Relaxed structures: ScCuRhSi2

In ScCuRhSi2, every Cu atom was replaced by Co, Ni or Ir. Each began in the structure of ScCuRhSi2, and the atoms and the lattice relaxed within its symmetry.

ScCuRhSi2 (I-4m2), relaxed in AM05 (VASP):
{"group": "I-4m2", "cell": {"a": 3.816, "c": 10.076}, "sites": [["Cu", "2d", 0, 0.5, 0.75], ["Rh", "2c", 0, 0.5, 0.25], ["Sc", "2a", 0, 0, 0], ["Si", "4e", 0, 0, 0.387]]}

ScCuRhSi2 (I-4m2), relaxed in r2SCAN-L (VASP):
{"group": "I-4m2", "cell": {"a": 3.859, "c": 10.109}, "sites": [["Cu", "2d", 0, 0.5, 0.75], ["Rh", "2c", 0, 0.5, 0.25], ["Sc", "2a", 0, 0, 0], ["Si", "4e", 0, 0, 0.3876]]}

ScCuRhSi2 (I-4m2), relaxed in rSCAN (VASP):
{"group": "I-4m2", "cell": {"a": 3.857, "c": 10.056}, "sites": [["Cu", "2d", 0, 0.5, 0.75], ["Rh", "2c", 0, 0.5, 0.25], ["Sc", "2a", 0, 0, 0], ["Si", "4e", 0, 0, 0.3866]]}

ScCuRhSi2 (I-4m2), relaxed in HSE06 (our DFT code):
{"group": "I-4m2", "cell": {"a": 3.857, "c": 10.035}, "sites": [["Cu", "2d", 0, 0.5, 0.75], ["Rh", "2c", 0, 0.5, 0.25], ["Sc", "2a", 0, 0, 0], ["Si", "4e", 0, 0, 0.3865]]}

ScCoRhSi2 (I-4m2), relaxed in PBEsol (our DFT code):
{"group": "I-4m2", "cell": {"a": 3.837, "c": 9.693}, "sites": [["Co", "2d", 0, 0.5, 0.75], ["Rh", "2c", 0, 0.5, 0.25], ["Sc", "2a", 0, 0, 0], ["Si", "4e", 0, 0, 0.3793]]}

ScCoRhSi2 (I-4m2), relaxed in AM05 (VASP):
{"group": "I-4m2", "cell": {"a": 3.831, "c": 9.696}, "sites": [["Co", "2d", 0, 0.5, 0.75], ["Rh", "2c", 0, 0.5, 0.25], ["Sc", "2a", 0, 0, 0], ["Si", "4e", 0, 0, 0.3795]]}

ScCoRhSi2 (I-4m2), relaxed in r2SCAN-L (VASP):
{"group": "I-4m2", "cell": {"a": 3.866, "c": 9.732}, "sites": [["Co", "2d", 0, 0.5, 0.75], ["Rh", "2c", 0, 0.5, 0.25], ["Sc", "2a", 0, 0, 0], ["Si", "4e", 0, 0, 0.38]]}

ScCoRhSi2 (I-4m2), relaxed in rSCAN (VASP):
{"group": "I-4m2", "cell": {"a": 3.859, "c": 9.711}, "sites": [["Co", "2d", 0, 0.5, 0.75], ["Rh", "2c", 0, 0.5, 0.25], ["Sc", "2a", 0, 0, 0], ["Si", "4e", 0, 0, 0.3791]]}

ScCoRhSi2 (I-4m2), relaxed in HSE06 (our DFT code):
{"group": "I-4m2", "cell": {"a": 3.852, "c": 9.654}, "sites": [["Co", "2d", 0, 0.5, 0.75], ["Rh", "2c", 0, 0.5, 0.25], ["Sc", "2a", 0, 0, 0], ["Si", "4e", 0, 0, 0.3776]]}

ScNiRhSi2 (I-4m2), relaxed in PBEsol (our DFT code):
{"group": "I-4m2", "cell": {"a": 3.813, "c": 9.864}, "sites": [["Ni", "2d", 0, 0.5, 0.75], ["Rh", "2c", 0, 0.5, 0.25], ["Sc", "2a", 0, 0, 0], ["Si", "4e", 0, 0, 0.3834]]}

ScNiRhSi2 (I-4m2), relaxed in AM05 (VASP):
{"group": "I-4m2", "cell": {"a": 3.807, "c": 9.867}, "sites": [["Ni", "2d", 0, 0.5, 0.75], ["Rh", "2c", 0, 0.5, 0.25], ["Sc", "2a", 0, 0, 0], ["Si", "4e", 0, 0, 0.3835]]}

ScNiRhSi2 (I-4m2), relaxed in r2SCAN-L (VASP):
{"group": "I-4m2", "cell": {"a": 3.846, "c": 9.895}, "sites": [["Ni", "2d", 0, 0.5, 0.75], ["Rh", "2c", 0, 0.5, 0.25], ["Sc", "2a", 0, 0, 0], ["Si", "4e", 0, 0, 0.3841]]}

ScNiRhSi2 (I-4m2), relaxed in rSCAN (VASP):
{"group": "I-4m2", "cell": {"a": 3.839, "c": 9.863}, "sites": [["Ni", "2d", 0, 0.5, 0.75], ["Rh", "2c", 0, 0.5, 0.25], ["Sc", "2a", 0, 0, 0], ["Si", "4e", 0, 0, 0.3833]]}

ScNiRhSi2 (I-4m2), relaxed in HSE06 (our DFT code):
{"group": "I-4m2", "cell": {"a": 3.828, "c": 9.84}, "sites": [["Ni", "2d", 0, 0.5, 0.75], ["Rh", "2c", 0, 0.5, 0.25], ["Sc", "2a", 0, 0, 0], ["Si", "4e", 0, 0, 0.3828]]}

ScIrRhSi2 (I-4m2), relaxed in PBEsol (our DFT code):
{"group": "I-4m2", "cell": {"a": 3.967, "c": 9.733}, "sites": [["Ir", "2d", 0, 0.5, 0.75], ["Rh", "2c", 0, 0.5, 0.25], ["Sc", "2a", 0, 0, 0], ["Si", "4e", 0, 0, 0.3809]]}

ScIrRhSi2 (I-4m2), relaxed in AM05 (VASP):
{"group": "I-4m2", "cell": {"a": 3.961, "c": 9.735}, "sites": [["Ir", "2d", 0, 0.5, 0.75], ["Rh", "2c", 0, 0.5, 0.25], ["Sc", "2a", 0, 0, 0], ["Si", "4e", 0, 0, 0.381]]}

ScIrRhSi2 (I-4m2), relaxed in r2SCAN-L (VASP):
{"group": "I-4m2", "cell": {"a": 4.003, "c": 9.759}, "sites": [["Ir", "2d", 0, 0.5, 0.75], ["Rh", "2c", 0, 0.5, 0.25], ["Sc", "2a", 0, 0, 0], ["Si", "4e", 0, 0, 0.3814]]}

ScIrRhSi2 (I-4m2), relaxed in rSCAN (VASP):
{"group": "I-4m2", "cell": {"a": 3.992, "c": 9.745}, "sites": [["Ir", "2d", 0, 0.5, 0.75], ["Rh", "2c", 0, 0.5, 0.25], ["Sc", "2a", 0, 0, 0], ["Si", "4e", 0, 0, 0.3807]]}

ScIrRhSi2 (I-4m2), relaxed in HSE06 (our DFT code):
{"group": "I-4m2", "cell": {"a": 3.975, "c": 9.728}, "sites": [["Ir", "2d", 0, 0.5, 0.75], ["Rh", "2c", 0, 0.5, 0.25], ["Sc", "2a", 0, 0, 0], ["Si", "4e", 0, 0, 0.3798]]}
